Relaxed crystal structures

Au2GeP2 (C2/m), relaxed in r2SCAN:
{"group": "C2/m", "cell": {"a": 5.966, "b": 14.935, "c": 4.78, "beta": 114.32}, "sites": [["Au", "4e", 0.25, 0.25, 0], ["Au", "4h", 0, 0.1124, 0.5], ["Ge", "4i", 0.2912, 0, 0.9929], ["P", "8j", 0.1863, 0.3765, 0.6842]]}

Mg2Ir2Ge (Immm), relaxed in r2SCAN:
{"group": "Immm", "cell": {"a": 3.852, "b": 5.524, "c": 8.007}, "sites": [["Mg", "4i", 0, 0, 0.3004], ["Ir", "4g", 0, 0.2669, 0], ["Ge", "2b", 0, 0.5, 0.5]]}

Mg2Ir2Ge (Immm), relaxed in PBEsol:
{"group": "Immm", "cell": {"a": 3.857, "b": 5.503, "c": 7.972}, "sites": [["Mg", "4i", 0, 0, 0.3005], ["Ir", "4g", 0, 0.2672, 0], ["Ge", "2b", 0, 0.5, 0.5]]}

Co2Ga2Ge (P-3m1), relaxed in r2SCAN:
{"group": "P-3m1", "cell": {"a": 3.952, "c": 4.909}, "sites": [["Co", "2d", "1/3", "2/3", 0.137], ["Ga", "2d", "1/3", "2/3", 0.6334], ["Ge", "1a", 0, 0, 0]]}

Mg2Ni2Ge (Immm), relaxed in r2SCAN:
{"group": "Immm", "cell": {"a": 3.848, "b": 4.989, "c": 7.867}, "sites": [["Mg", "4i", 0, 0, 0.3065], ["Ni", "4g", 0, 0.2569, 0], ["Ge", "2b", 0, 0.5, 0.5]]}

Li2Pd2Ge (R-3m), relaxed in r2SCAN:
{"group": "R-3m", "cell": {"a": 4.199, "c": 13.596}, "sites": [["Li", "6c", 0, 0, 0.1967], ["Pd", "6c", 0, 0, 0.3932], ["Ge", "3a", 0, 0, 0]]}

Mg2Ir2Ge (C2/c), relaxed in r2SCAN:
{"group": "C2/c", "cell": {"a": 9.616, "b": 5.21, "c": 7.226, "beta": 103.15}, "sites": [["Mg", "8f", 0.1475, 0.1405, 0.1489], ["Ir", "8f", 0.1346, 0.3489, 0.512], ["Ge", "4e", 0, 0.6075, 0.25]]}

Mg2Ni2Ge (C2/c), relaxed in r2SCAN:
{"group": "C2/c", "cell": {"a": 8.712, "b": 5.097, "c": 6.971, "beta": 103.06}, "sites": [["Mg", "8f", 0.153, 0.127, 0.1529], ["Ni", "8f", 0.1282, 0.3614, 0.4971], ["Ge", "4e", 0, 0.6448, 0.25]]}

Li2Pd2Ge (Immm), no spin, relaxed in r2SCAN:
{"group": "Immm", "cell": {"a": 3.968, "b": 5.491, "c": 7.241}, "sites": [["Li", "4i", 0, 0, 0.3082], ["Pd", "4g", 0, 0.2577, 0], ["Ge", "2b", 0, 0.5, 0.5]]}
